Relaxed structures: amorphous SiO2/HfO2 with an oxide layer of 50% Li and 50% Nd

Each slab has the added oxide between SiO2 below and HfO2 above. Learned potentials melted, quenched and relaxed it. DFT then relaxed only its middle, for up to 12 steps.

A slab (Hf24Li4Nd4O104Si24), relaxed in r2SCAN:
160
Lattice="10.5 0 0 0 10.5 0 0 0 29" pbc="T T F"
O 3.003 5.303 5.468
O 2.218 7.992 5.502
O 0.328 6.162 5.701
O 0.389 10.054 5.739
O 3.007 0.001 6.031
O 3.948 2.685 6.022
Si 1.937 6.441 6.006
O 8.006 0.011 6.16
O 5.602 4.932 6.248
O 9.13 8.247 6.228
Si 4.059 4.326 6.314
Si 1.809 9.397 6.264
O 8.254 5.712 6.466
Si 9.46 9.825 6.522
Si 9.542 6.713 6.579
Si 3.913 1.186 6.741
O 5.473 0.71 6.897
Si 6.841 5.403 7.246
Si 6.946 0.243 7.403
O 2.064 6.485 7.632
O 3.537 4.511 7.795
O 1.465 8.93 7.827
O 9.767 10.467 8.012
O 6.519 6.773 8.069
O 10.076 6.903 8.106
O 3.166 1.264 8.186
O 7.048 4.171 8.301
O 6.835 9.361 8.273
O 7.665 1.368 8.354
Si 1.074 7.456 8.467
Si 9.141 1.09 9.028
Si 6.793 7.977 9.128
O 10.055 2.446 9.264
Si 3.788 4.216 9.352
Si 2.903 1.391 9.75
O 5.113 3.355 9.683
Si 6.611 4.031 9.882
O 2.69 3.107 9.953
O 0.694 4.603 10.006
O 8.138 7.807 9.97
O 5.429 7.879 10.012
O 3.718 5.634 10.113
O 1.316 7.251 10.052
O 1.421 1.257 10.342
Si 0.763 2.911 10.33
O 4.06 0.458 10.395
O 8.744 0.494 10.507
O 6.232 5.486 10.55
Si 4.966 6.484 10.762
O 7.636 3.335 10.857
Si 0.801 5.936 10.921
O 9.863 6.481 11.485
Si 8.673 7.551 11.464
O 6.41 9.852 11.627
Si 4.98 0.205 11.703
Si 8.055 10.386 11.844
O 0.542 3.098 11.974
O 5.528 1.626 12.14
O 8.926 9.015 12.115
O 4.569 7.041 12.198
O 1.708 5.706 12.255
O 7.488 6.937 12.381
Li 6.005 8.157 12.592
Nd 8.733 3.151 12.819
O 3.895 10.089 12.821
O 3.998 3.438 12.932
O 8.093 0.867 13.095
Hf 2.107 3.908 13.306
Si 5.106 2.443 13.467
Nd 2.812 7.653 13.544
O 2.106 1.684 13.83
Si 7.599 6.271 13.885
O 8.747 5.178 14.025
Si 3.162 0.483 14.118
O 6.472 2.957 14.124
O 6.117 5.668 14.078
O 3.406 5.385 14.425
O 4.547 1.304 14.57
O 7.878 7.545 14.828
O 1.054 4.059 14.927
O 2.355 9.79 14.871
Si 4.835 5.874 15.04
O 9.005 2.368 15.136
Li 10.272 5.83 15.097
O 1.281 7.197 15.117
O 4.516 7.487 15.279
Hf 7.294 1.621 15.454
Nd 0.673 1.885 15.827
Li 2.079 5.501 15.786
O 7.349 10.256 16.075
O 5.271 5.404 16.521
Hf 1.233 8.62 16.501
Hf 8.255 8.573 16.453
O 10.225 10.08 16.619
O 9.913 7.362 16.841
O 2.47 1.403 17.075
O 6.727 2.518 17.136
O 2.835 5.994 17.375
O 6.79 7.44 17.411
O 2.949 8.636 17.413
Hf 4.436 7.34 17.456
Nd 7.233 4.965 17.731
O 9.938 1.932 17.948
O 9.642 4.98 18.021
O 8.602 8.901 18.591
O 4.208 3.411 18.728
O 0.674 8.699 18.669
Hf 10.013 10.487 18.665
Hf 10.018 6.974 18.846
O 5.081 8.737 18.828
Hf 2.926 1.833 18.874
Hf 2.972 4.975 19
Hf 6.51 1.953 19.059
O 1.534 3.429 19.084
Hf 9.963 3.426 19.198
Hf 6.828 8.228 19.322
O 7.845 3.488 19.371
O 4.645 6.127 19.394
Li 2.572 8.809 19.411
O 8.036 0.713 19.505
O 4.747 0.964 19.521
O 8.063 6.446 19.524
O 1.213 0.679 19.578
O 1.141 6.031 19.582
O 9.915 7.432 21.149
O 2.908 2.184 21.169
O 6.405 2.185 21.165
O 9.906 2.186 21.166
O 2.908 7.432 21.152
O 6.412 7.435 21.151
O 6.41 4.905 21.344
O 9.91 4.904 21.349
O 2.912 4.902 21.352
O 2.91 10.157 21.356
O 6.408 10.158 21.36
O 9.911 10.158 21.354
Hf 1.16 0.773 21.648
Hf 8.16 0.774 21.649
Hf 1.161 6.019 21.632
Hf 4.66 6.021 21.631
Hf 8.16 6.023 21.63
Hf 4.659 0.774 21.652
Hf 6.409 3.44 22.745
Hf 9.908 3.438 22.748
Hf 2.909 8.681 22.74
Hf 6.41 8.683 22.741
Hf 9.912 8.681 22.737
Hf 2.91 3.437 22.75
O 1.155 2.139 23.122
O 4.661 2.142 23.125
O 8.157 2.144 23.121
O 1.16 7.383 23.108
O 4.663 7.389 23.103
O 8.162 7.39 23.103
O 1.16 4.582 23.166
O 4.661 4.586 23.166
O 8.157 4.588 23.164
O 1.16 9.826 23.169
O 4.656 9.829 23.175
O 8.163 9.83 23.17

A slab (Hf24Li4Nd4O104Si24), relaxed in r2SCAN:
160
Lattice="10.5 0 0 0 10.5 0 0 0 28" pbc="T T F"
O 7.656 1.917 5.345
O 2.867 2.865 5.31
O 5.545 3.432 5.276
O 0.218 3.483 5.272
O 0.972 0.906 5.408
O 0.403 8.743 5.465
O 8.999 10.304 5.465
O 10.279 6.094 5.582
O 8.203 4.44 5.681
Si 1.363 2.436 5.799
Si 7.058 3.302 5.893
Si 9.795 4.607 6.032
O 2.228 7.192 5.995
Si 0.024 10.211 5.986
Si 7.805 0.562 6.21
Si 4.264 2.882 6.156
Si 0.621 7.326 6.205
O 6.435 10.212 6.206
O 4.045 9.175 6.455
O 4.459 1.349 6.685
Si 3.308 7.849 7.003
Si 5.028 10.358 6.988
O 4.31 6.599 7.293
O 1.403 2.57 7.42
O 4.238 3.925 7.413
O 6.815 3.069 7.464
O 10.083 4.404 7.644
O 0.079 10.281 7.624
O 8.265 0.832 7.755
O 2.075 5.135 7.825
O 0.199 7.421 7.79
Si 3.682 5.298 8.047
Si 1.043 3.939 8.22
O 2.537 8.238 8.392
O 5.268 10.115 8.567
Si 9.358 0.05 8.676
Li 9.347 6.293 8.853
Si 7.13 3.325 9.028
Si 1.131 7.915 9.111
O 8.711 9.11 9.059
O 6.588 4.839 9.38
O 8.65 3.288 9.481
O 3.913 5.651 9.586
O 6.252 2.173 9.745
O 1.144 3.512 9.789
O 9.827 0.793 10.044
O 0.804 9.163 10.048
O 1.881 0.956 10.131
O 7.94 6.921 10.115
Si 5.169 9.629 10.124
O 3.712 2.783 10.232
O 0.909 6.697 10.167
O 4.263 8.285 10.397
Si 8.081 8.553 10.473
Si 2.191 2.468 10.603
O 6.624 9.202 10.621
Si 7.012 5.69 10.708
Si 0.662 0.092 10.768
Si 5.068 2.036 10.821
Si 4.182 6.695 10.8
O 4.693 0.437 10.959
O 5.636 6.251 11.411
Nd 9.577 3.379 11.484
O 8.982 8.852 11.704
O 7.775 4.794 11.788
Si 1.289 6.42 11.811
O 2.94 6.435 11.79
O 1.778 2.571 12.148
O 0.492 5.036 12.093
O 5.452 2.747 12.184
O 0.561 0.219 12.355
Li 6.072 4.5 12.813
O 0.862 7.342 13.047
Nd 9.746 8.921 13.828
Hf 1.185 1.625 13.925
O 9.555 2.985 13.928
O 5.331 0.326 14.236
Nd 4.325 2.356 14.151
O 4.977 4.631 14.292
O 8.899 6.86 14.347
Nd 10.456 5.338 14.526
Li 3.957 9.236 14.528
O 2.549 0.463 14.632
O 2.049 3.303 14.707
O 10.039 0.687 14.796
O 7.588 9.029 14.808
Si 9.109 1.96 15.14
O 3.902 7.144 15.115
Si 4.885 5.828 15.369
O 7.568 1.62 15.548
Hf 6.441 10.284 15.698
O 6.337 6.276 15.877
Hf 8.049 7.312 16.149
O 1.436 5.522 16.334
O 9.69 8.61 16.397
O 4.462 9.656 16.427
O 3.978 2.141 16.456
O 1.863 8.83 16.535
O 9.548 2.583 16.573
O 9.182 5.581 16.554
O 1.52 1.878 16.736
O 4.022 5.229 16.682
Hf 2.616 0.177 16.807
Hf 2.463 3.74 16.795
Hf 2.743 7.06 16.875
O 6.798 8.647 17.28
O 6.319 0.742 17.744
Hf 7.821 2.244 17.739
O 6.3 3.454 18.007
Hf 0.094 8.73 18.104
Hf 4.842 2.149 18.25
Hf 10.278 5.488 18.178
Hf 5.204 9.143 18.239
O 1.069 0.057 18.308
Hf 0.201 1.932 18.295
O 1.033 3.831 18.265
O 1.186 7.057 18.331
Li 5.16 5.088 18.364
O 3.981 7.536 18.431
O 3.778 0.296 18.633
O 8.965 0.754 18.577
O 3.584 3.655 18.661
O 9.002 3.659 18.731
O 9.108 7.267 18.669
O 4.964 2.054 20.319
O 10.215 2.054 20.321
O 4.966 5.556 20.321
O 10.216 5.555 20.322
O 4.966 9.054 20.322
O 10.216 9.054 20.321
O 2.437 2.052 20.516
O 7.687 2.052 20.515
O 2.437 5.551 20.516
O 7.688 5.551 20.517
O 2.438 9.05 20.517
O 7.687 9.051 20.517
Hf 3.55 0.301 20.804
Hf 8.801 0.301 20.803
Hf 3.551 3.801 20.804
Hf 8.802 3.801 20.805
Hf 3.552 7.301 20.806
Hf 8.802 7.302 20.805
Hf 0.965 2.05 21.905
Hf 6.214 2.05 21.905
Hf 0.965 5.55 21.907
Hf 6.216 5.55 21.906
Hf 0.966 9.048 21.906
Hf 6.215 9.049 21.905
O 2.111 0.299 22.327
O 4.919 0.305 22.277
O 7.361 0.299 22.327
O 10.17 0.303 22.278
O 2.111 3.8 22.33
O 4.92 3.804 22.277
O 7.361 3.799 22.329
O 10.169 3.804 22.279
O 2.11 7.297 22.329
O 4.919 7.304 22.28
O 7.36 7.299 22.328
O 10.169 7.305 22.281

A slab (Hf24Li4Nd4O104Si24), relaxed in r2SCAN:
160
Lattice="10.5 0 0 0 10.5 0 0 0 28" pbc="T T F"
O 1.528 5.65 5.133
O 10.086 7.745 5.232
O 2.357 2.89 5.334
O 7.409 8.107 5.321
O 4.692 8.739 5.274
O 2.846 0.21 5.382
O 0.362 1.265 5.408
O 3.949 4.829 5.758
Si 0.961 7.053 5.814
O 2.122 8.178 5.753
O 8.904 10.155 5.802
Si 1.901 1.433 5.896
Si 2.369 4.428 5.888
O 8.444 2.309 6.034
O 6.804 4.389 6.047
Si 8.849 8.543 5.954
Si 3.306 9.261 5.98
Si 5.981 8.136 6.084
Si 9.491 1.085 6.254
Si 5.364 5.053 6.528
O 5.612 6.641 6.567
Si 8.04 3.655 6.857
O 9.398 4.539 7.109
O 1.598 4.3 7.343
O 0.579 6.617 7.332
O 6.166 9.104 7.392
O 1.927 1.31 7.529
O 8.875 8.168 7.528
O 3.611 9.394 7.58
O 9.86 1.13 7.841
Si 0.256 5.11 7.847
O 5.057 4.369 7.959
O 7.438 3.297 8.334
Si 4.966 9.235 8.471
Si 0.757 1.27 8.646
Si 6.06 3.791 9.079
Si 8.762 8.101 9.147
O 5.326 0.036 9.337
O 7.966 6.668 9.327
Li 8.325 0.561 9.488
O 0.842 2.622 9.481
O 0.259 5.088 9.453
O 4.592 8.009 9.458
O 5.319 2.56 9.75
O 0.638 0.156 9.835
O 8.124 9.381 9.755
O 10.215 7.777 9.857
O 6.376 4.837 10.23
Si 0.763 3.905 10.425
Si 5.256 1.151 10.486
O 2.175 7.947 10.641
Si 7.292 6.09 10.656
Si 3.741 7.577 10.765
O 3.928 5.961 10.897
O 2.203 4.081 11.141
Si 0.638 7.783 11.151
O 3.922 1.024 11.344
Si 0.216 0.207 11.42
O 6.506 7.262 11.378
O 6.586 0.985 11.466
O 9.208 0.853 11.601
O 10.18 3.653 11.561
O 8.342 5.517 11.734
Si 3.367 4.905 11.968
O 0.248 9.164 12.042
O 4.3 8.269 12.128
O 0.516 6.573 12.206
O 1.312 0.915 12.344
Si 7.866 1.385 12.417
Si 8.956 4.231 12.439
O 7.896 3.012 12.52
O 4.235 3.733 12.664
Si 5.791 7.791 12.723
Li 5.362 10.448 12.796
Hf 3 1.999 12.873
O 2.896 5.744 13.301
O 6.397 9.09 13.351
O 1.558 3.387 13.668
O 4.672 1.299 13.834
O 5.72 6.58 13.772
O 7.717 0.878 13.939
O 9.532 4.677 13.884
Hf 0.967 5.506 13.87
Nd 0.956 9.716 14.564
Li 7.369 9.554 14.658
O 2.367 1.144 14.788
O 10.153 1.037 14.905
Nd 4.73 5.176 15.007
O 1.03 7.112 15.118
Hf 0.972 2.548 15.379
Hf 4.424 1.508 15.714
Li 8.907 4.631 15.677
Hf 8.217 1.412 15.868
O 3.583 3.328 15.925
O 1.116 4.56 15.851
O 6.309 2.373 15.993
O 9.588 2.937 16.326
O 10.332 9.44 16.501
O 7.296 10.171 16.465
O 6.665 4.906 16.668
O 3.643 10.407 16.687
O 3.248 5.889 16.935
O 9.385 6.074 16.86
Hf 0.877 6.21 16.937
O 1.826 2.225 17.639
O 6.055 7.614 17.755
O 7.881 2.031 17.942
Hf 6.402 3.306 17.919
Hf 3.137 4.019 17.858
Hf 7.681 6.237 17.905
O 4.524 2.266 18.069
O 1.365 7.672 18.227
Hf 6.928 9.41 18.243
Hf 3.156 0.726 18.386
Hf 10.292 9.045 18.353
Nd 3.798 7.515 18.5
O 8.49 7.972 18.469
Nd 10.013 2.736 18.603
O 1.42 4.733 18.716
O 4.867 4.731 18.83
O 8.218 4.563 18.891
O 4.932 9.932 18.916
O 1.441 10.267 18.927
O 8.679 10.299 18.952
O 3.221 1.093 20.533
O 6.724 1.096 20.532
O 10.221 1.095 20.531
O 3.222 6.343 20.528
O 6.722 6.345 20.53
O 10.224 6.343 20.531
O 3.224 3.816 20.728
O 6.724 3.818 20.726
O 10.226 3.817 20.727
O 3.225 9.067 20.728
O 6.724 9.069 20.727
O 10.228 9.068 20.729
Hf 1.475 4.931 21.015
Hf 4.974 4.932 21.014
Hf 8.475 4.932 21.013
Hf 1.477 10.182 21.018
Hf 4.975 10.182 21.017
Hf 8.476 10.182 21.015
Hf 3.225 2.346 22.117
Hf 6.725 2.346 22.116
Hf 10.225 2.345 22.116
Hf 3.224 7.594 22.115
Hf 6.723 7.596 22.115
Hf 10.226 7.595 22.115
O 8.475 1.05 22.488
O 1.472 1.054 22.488
O 4.974 1.053 22.488
O 1.475 3.495 22.545
O 4.975 3.494 22.542
O 8.475 3.491 22.538
O 1.477 6.303 22.485
O 4.973 6.302 22.485
O 8.473 6.3 22.485
O 1.475 8.744 22.547
O 4.974 8.743 22.543
O 8.475 8.74 22.538

A slab (Hf24Li4Nd4O104Si24), relaxed in r2SCAN:
160
Lattice="10.5 0 0 0 10.5 0 0 0 28" pbc="T T F"
O 2.196 9.582 5.046
O 3.457 1.497 5.185
O 4.907 9.695 5.204
O 2.229 6.995 5.331
O 3.56 4.339 5.428
O 10.252 8.343 5.561
Si 3.481 10.419 5.616
Si 1.383 8.343 5.765
O 7.583 8.795 5.816
Si 3.714 2.834 6.115
Si 2.72 5.62 6.095
O 10.402 2.577 6.326
Si 6.082 9.27 6.281
O 9.355 0.16 6.401
O 1.267 4.969 6.415
Si 9.071 9.065 6.472
O 5.261 2.635 6.635
O 6.335 0.138 7.096
Si 0.986 3.529 7.089
O 5.471 8.047 7.145
Si 9.438 1.567 7.182
O 2.467 2.821 7.212
O 7.912 2.169 7.335
O 3.667 6.087 7.341
O 3.37 10.364 7.256
O 1.453 8.596 7.371
Si 6.341 1.71 7.451
O 9.073 8.654 8.06
Si 4.519 7.212 8.153
Si 2.511 9.425 8.274
O 0.241 3.894 8.463
O 10.253 1.353 8.576
O 9.43 6.233 8.801
O 3.45 8.221 8.864
O 5.838 1.588 9.024
O 5.538 6.556 9.217
Si 9.51 7.783 9.333
O 1.887 10.327 9.393
Si 10.37 5.098 9.499
O 0.513 8.075 9.932
O 1.284 5.66 10.144
Si 10.024 1.238 10.173
Si 5.323 0.911 10.428
O 6.271 4.293 10.438
O 3.715 1.219 10.609
Si 5.667 5.802 10.624
O 8.494 7.824 10.607
O 9.53 10.318 10.631
Si 2.202 0.71 10.689
O 1.019 1.825 10.704
Li 7.726 9.61 10.696
O 5.705 9.901 10.834
O 9.015 2.315 10.858
O 9.523 4.8 10.867
Si 1.259 7.062 11.037
O 4.155 5.662 11.181
O 6.025 1.857 11.564
Li 0.938 3.592 11.645
Li 0.057 9.231 11.642
O 2.573 7.652 11.673
Si 6.247 3.398 11.785
O 6.538 6.525 11.795
O 1.82 10.249 11.944
Hf 8.717 6.261 11.977
O 0.071 7.01 12.187
Si 8.835 2.448 12.468
O 2.423 3.977 12.545
Nd 4.563 8.405 12.548
O 7.666 3.658 12.604
Si 3.725 4.864 12.557
O 5.176 4.031 12.841
O 10.203 3.108 13.116
O 8.311 1.129 13.156
Si 2.199 10.474 13.533
O 3.772 10.3 13.594
O 1.312 1.277 13.914
O 3.767 5.918 13.85
O 8.499 6.134 13.96
O 1.434 9.331 14.424
Si 0.447 2.523 14.489
O 5.748 8.362 14.604
Nd 6.734 4.831 14.667
Nd 7.215 0.311 14.911
O 6.077 2.507 15.093
O 9.386 9.725 15.109
O 1.629 3.361 15.249
O 9.617 2.305 15.421
Hf 2.638 5.235 15.446
Si 0.427 9.832 15.606
Nd 9.114 7.367 15.979
O 0.984 5.91 16.263
O 6.999 6.344 16.393
O 0.943 0.622 16.489
O 3.921 6.385 16.517
Hf 5.501 7.881 16.521
O 3.741 3.913 16.7
O 7.437 3.911 16.812
O 0.483 8.722 16.825
O 7.289 9.032 16.756
O 3.905 9.026 16.892
Hf 5.611 2.662 16.989
O 7.093 1.266 17.257
O 4.118 1.39 17.33
Hf 2.196 2.448 17.343
Hf 9.016 2.61 17.346
Li 2.283 7.824 17.372
O 0.373 3.402 17.494
O 9.235 6.218 18.012
O 9.327 0.931 18.345
Hf 0.518 5.252 18.356
Hf 7.36 5.343 18.352
Hf 3.945 5.354 18.444
Hf 0.473 10.142 18.435
Hf 7.594 10.115 18.432
Hf 3.765 10.213 18.438
O 5.638 6.501 18.543
O 2.187 6.307 18.616
O 2.023 1.03 18.719
O 5.644 3.856 18.752
O 2.373 3.786 18.881
O 2.154 9.025 18.932
O 9.2 9.003 18.924
O 5.674 9.465 18.887
O 8.905 3.851 18.95
O 0.413 10.274 20.541
O 3.91 10.273 20.54
O 7.412 10.274 20.542
O 0.414 5.026 20.558
O 3.913 5.025 20.56
O 7.415 5.027 20.559
O 0.415 2.503 20.75
O 3.918 2.501 20.749
O 0.414 7.748 20.741
O 3.915 7.749 20.743
O 7.414 7.748 20.742
O 7.417 2.503 20.751
Hf 2.167 3.617 21.045
Hf 5.666 3.617 21.046
Hf 9.165 3.619 21.045
Hf 2.165 8.866 21.025
Hf 5.665 8.865 21.025
Hf 9.165 8.864 21.025
Hf 0.416 1.028 22.128
Hf 3.916 1.027 22.128
Hf 7.416 1.028 22.13
Hf 0.414 6.284 22.138
Hf 3.914 6.285 22.139
Hf 7.414 6.285 22.14
O 2.163 4.993 22.514
O 5.664 4.993 22.513
O 9.163 4.993 22.514
O 2.166 10.24 22.493
O 5.663 10.239 22.492
O 9.168 10.238 22.493
O 2.166 2.178 22.565
O 5.668 2.178 22.567
O 9.166 2.177 22.567
O 2.163 7.434 22.558
O 5.664 7.435 22.56
O 9.164 7.434 22.56

A slab (Hf24Li4Nd4O104Si24), relaxed in r2SCAN:
160
Lattice="10.5 0 0 0 10.5 0 0 0 28" pbc="T T F"
O 2.8 1.732 5.042
O 3.78 4.45 5.135
O 2.109 9.531 5.275
O 5.702 6.305 5.39
O 2.849 6.98 5.467
Si 3.501 2.99 5.824
Si 4.111 5.93 5.786
O 8.087 7.658 5.861
Si 2.239 0.499 5.973
Si 1.842 8.138 6.116
O 0.204 7.961 6.173
O 4.866 2.257 6.314
O 8.111 5.045 6.263
Si 7.133 6.383 6.262
O 0.777 1.049 6.399
O 9.102 10.183 6.378
Si 9.228 8.556 6.63
O 8.94 2.442 6.687
Si 9.775 1.052 6.987
O 2.535 3.349 7.089
O 3.264 0.193 7.254
Si 8.142 3.76 7.288
O 4.159 5.885 7.41
O 6.579 3.515 7.566
O 2.259 8.384 7.685
Si 5.511 2.351 7.789
O 6.653 6.576 7.805
O 4.837 8.443 7.819
Si 3.508 9.333 8.148
O 8.918 8.432 8.221
Si 5.133 6.892 8.253
O 6.283 1.079 8.434
O 9.939 0.973 8.607
Si 2.794 3.078 8.658
O 8.663 4.085 8.799
O 4.367 2.756 8.858
O 1.874 1.878 9.173
O 2.359 4.442 9.396
O 3.608 9.776 9.672
Si 0.476 1.385 9.814
O 4.889 6.58 9.789
Si 8.647 8.647 9.816
Si 6.941 0.854 9.905
O 8.007 10.164 9.994
Si 7.886 3.853 10.233
O 7.56 2.255 10.42
O 6.355 4.449 10.416
O 7.476 7.76 10.537
O 10.048 8.332 10.553
O 10.316 2.529 10.711
O 1.695 6.677 10.694
Si 2.277 5.18 10.823
O 0.859 0.228 10.853
O 5.625 0.662 10.872
Si 5.264 5.53 10.957
Si 4.416 10.055 11.053
O 8.887 4.464 11.344
O 3.805 4.99 11.456
O 5.148 8.71 11.495
Si 0.622 7.597 11.573
Si 10.257 3.681 11.849
O 1.225 4.43 11.787
Li 5.719 2.361 11.857
Si 6.497 7.883 11.864
O 3.307 0.202 12.018
O 5.983 6.335 12.163
O 1.633 8.714 12.218
Si 1.7 10.341 12.195
O 10.362 6.847 12.74
O 7.194 8.437 13.165
O 6.551 3.009 13.288
O 10.161 3.343 13.383
O 1.218 0.377 13.607
Li 8.906 7.758 13.79
Li 10.164 1.525 13.865
O 5.948 0.545 14.157
Si 6.865 1.852 14.385
O 8.416 1.434 14.528
Nd 0.37 5.346 14.547
Li 3.827 6.913 14.511
O 4.513 8.744 14.592
Nd 6.822 4.865 14.739
O 8.76 6.097 14.899
Hf 6.414 9.256 14.982
O 1.943 6.929 15.121
Nd 2.392 9.226 15.179
O 5.185 6.105 15.284
O 8.472 8.795 15.381
O 6.424 2.58 15.841
Hf 8.594 7.262 16.629
O 6.564 8.061 16.748
O 6.645 0.071 16.809
Nd 8.896 1.249 16.8
O 0.263 2.66 16.814
O 3.406 0.124 16.914
O 0.227 5.311 16.861
O 0.41 10.484 16.923
O 3.432 2.634 17.005
O 7.072 5.555 17.028
O 0.044 7.869 16.969
O 3.431 7.955 17.031
O 3.402 5.396 17.141
Hf 5.136 1.503 17.226
Hf 5.109 6.651 17.264
Hf 1.736 6.7 17.376
Hf 1.765 1.527 17.498
O 8.589 3.038 18.196
Hf 10.452 4.092 18.448
O 5.468 2.999 18.474
O 8.565 8.209 18.483
Hf 6.88 9.349 18.531
Hf 10.446 9.259 18.529
Hf 3.504 4.053 18.57
Hf 7.142 4.321 18.618
Hf 3.473 9.311 18.601
O 1.718 8.203 18.828
O 5.208 8.203 18.83
O 8.741 0.154 18.919
O 1.718 2.962 18.902
O 5.172 0.303 18.952
O 1.693 5.459 19.026
O 5.23 5.465 18.993
O 1.791 0.231 19.068
O 8.842 5.411 19.066
O 3.492 4.314 20.673
O 6.992 4.313 20.675
O 10.491 4.315 20.676
O 3.492 9.562 20.673
O 6.991 9.563 20.674
O 10.491 9.564 20.673
O 3.492 1.59 20.869
O 6.992 1.591 20.871
O 10.492 1.591 20.87
O 3.492 6.841 20.871
O 6.993 6.84 20.87
O 10.493 6.842 20.867
Hf 1.741 0.478 21.155
Hf 5.242 0.477 21.158
Hf 8.741 0.479 21.158
Hf 1.741 5.728 21.158
Hf 5.242 5.728 21.158
Hf 8.743 5.728 21.158
Hf 3.492 3.064 22.257
Hf 6.992 3.065 22.259
Hf 10.492 3.064 22.259
Hf 3.492 8.314 22.258
Hf 6.994 8.313 22.258
Hf 10.492 8.313 22.256
O 1.745 4.358 22.63
O 5.238 4.358 22.631
O 8.739 4.36 22.633
O 1.74 9.608 22.629
O 5.242 9.608 22.631
O 8.741 9.608 22.631
O 1.741 1.917 22.681
O 5.242 1.918 22.682
O 8.742 1.919 22.683
O 1.741 7.167 22.683
O 5.243 7.168 22.683
O 8.745 7.167 22.683

A slab (Hf24Li4Nd4O104Si24), relaxed in r2SCAN:
160
Lattice="10.5 0 0 0 10.5 0 0 0 29" pbc="T T F"
O 2.996 5.014 5.31
O 5.366 3.873 5.71
O 5.246 6.572 5.65
Si 4.455 5.193 6.012
O 7.318 8.254 6.245
O 0.257 4.085 6.274
O 7.016 1.911 6.449
Si 1.819 4.564 6.377
O 10.146 8.079 6.599
Si 5.887 7.631 6.735
O 3.101 0.407 6.831
O 2.465 3.141 6.898
Si 5.922 2.995 6.97
O 1.563 6.036 7.041
O 4.772 8.794 6.988
Si 8.675 8.676 7.083
O 8.685 10.321 7.131
O 2.119 8.527 7.417
Si 8.118 1.306 7.483
Si 0.922 7.451 7.48
Si 3.167 1.871 7.579
O 9.255 2.443 7.594
Si 3.418 9.474 7.564
O 4.739 2.2 7.727
Si 10.026 3.853 7.727
O 4.248 5.209 7.67
O 6.521 4.073 8.061
O 9.201 5.213 8.128
O 6.17 6.789 8.108
O 8.483 7.932 8.508
Si 5.619 5.339 8.581
O 7.323 1.287 8.898
O 0.644 3.569 8.881
O 2.486 1.594 9.034
Si 9.276 6.598 9.027
O 0.328 7.123 8.973
O 3.622 9.763 9.166
Si 3.108 0.507 10.071
O 5.33 5.42 10.125
O 9.758 1.726 10.217
Si 8.11 1.605 10.281
Si 0.273 3.029 10.394
O 8.78 6.43 10.556
O 7.525 3.049 10.738
O 4.426 1.075 10.88
O 1.707 2.951 11.127
O 2.047 0.042 11.181
O 9.849 3.997 11.372
O 7.767 0.605 11.532
Nd 4.257 6.733 11.641
Si 8.346 3.75 11.937
Si 7.986 6.596 11.951
O 6.761 7.609 12.011
O 2.534 8.149 12.254
O 3.266 4.884 12.435
O 7.574 5.07 12.417
Si 4.4 1.137 12.492
Si 2.4 3.551 12.475
Si 2.264 9.676 12.589
Si 7.527 1.2 13.036
O 3.564 2.44 12.973
O 3.792 10.28 13.115
O 5.877 1.404 13.185
O 8.221 2.683 13.205
O 8.968 6.981 13.243
O 1.215 3.62 13.542
O 1.105 10.138 13.604
O 4.855 7.125 13.795
O 8.017 0.196 14.179
Nd 6.615 8.627 14.169
Si 9.182 6.448 14.774
Nd 4.883 3.451 14.902
O 9.744 5.024 15.235
Hf 3.816 7.182 15.409
O 10.226 7.595 15.356
Nd 10.381 10.37 15.409
Hf 1.231 3.825 15.479
O 7.675 6.691 15.467
O 1.929 5.921 15.557
O 2.944 3.015 15.651
O 2.153 8.457 15.697
O 10.47 2.227 15.883
Li 8.854 3.419 15.856
O 4.981 8.766 15.867
O 4.832 5.507 16.038
Si 1.162 7.271 16.078
O 7.894 9.034 16.259
O 5.935 2.145 16.388
Li 7.266 0.443 16.467
Si 7.701 7.58 16.927
O 8.764 0.827 17.559
O 0.834 0.204 17.723
O 1.112 3.916 17.692
O 0.923 7.138 17.685
O 3.665 7.248 17.737
O 3.694 0.262 17.806
O 9.049 3.776 17.792
O 8.87 6.926 17.795
O 6.334 7.479 17.835
Hf 4.835 9.042 17.898
Hf 10.384 2.015 17.991
O 4.091 3.704 18.044
Hf 4.949 5.577 18.067
Hf 5.056 1.814 18.157
Hf 10.245 5.454 18.3
O 6.25 10.384 18.278
Li 10.379 9.017 18.595
O 6.605 5.002 18.804
Hf 2.297 0.234 19.33
Hf 7.936 0.335 19.334
O 6.601 2.126 19.38
Hf 2.513 3.747 19.382
Hf 7.855 3.702 19.449
Hf 2.38 7.29 19.431
O 1.332 2.059 19.464
O 1.308 5.516 19.632
Li 8.083 7.266 19.631
O 1.376 8.969 19.661
O 9.19 1.983 19.829
O 3.835 5.582 19.811
O 3.934 8.918 19.763
O 8.888 9.154 19.756
O 3.782 1.948 19.859
O 9.132 5.353 19.908
O 2.654 0.269 21.511
O 7.905 0.269 21.5
O 2.655 3.747 21.509
O 7.906 3.746 21.501
O 2.668 7.257 21.506
O 7.919 7.257 21.496
O 5.183 0.259 21.706
O 10.435 0.259 21.706
O 5.184 3.753 21.705
O 10.436 3.752 21.707
O 5.194 7.257 21.694
O 10.446 7.256 21.697
Hf 4.067 2.006 21.997
Hf 9.319 2.005 21.99
Hf 4.079 5.505 21.988
Hf 9.332 5.504 21.983
Hf 4.079 9.007 21.989
Hf 9.331 9.006 21.982
Hf 1.409 0.257 23.097
Hf 6.662 0.258 23.089
Hf 1.411 3.752 23.096
Hf 6.662 3.752 23.089
Hf 1.417 7.255 23.09
Hf 6.669 7.255 23.081
O 0.261 2.005 23.52
O 2.705 2.008 23.478
O 5.514 2.007 23.518
O 7.956 2.007 23.469
O 0.272 5.509 23.514
O 2.713 5.505 23.46
O 5.524 5.51 23.51
O 7.963 5.504 23.452
O 0.271 9.002 23.513
O 2.713 9.008 23.462
O 5.525 9.004 23.512
O 7.964 9.009 23.451
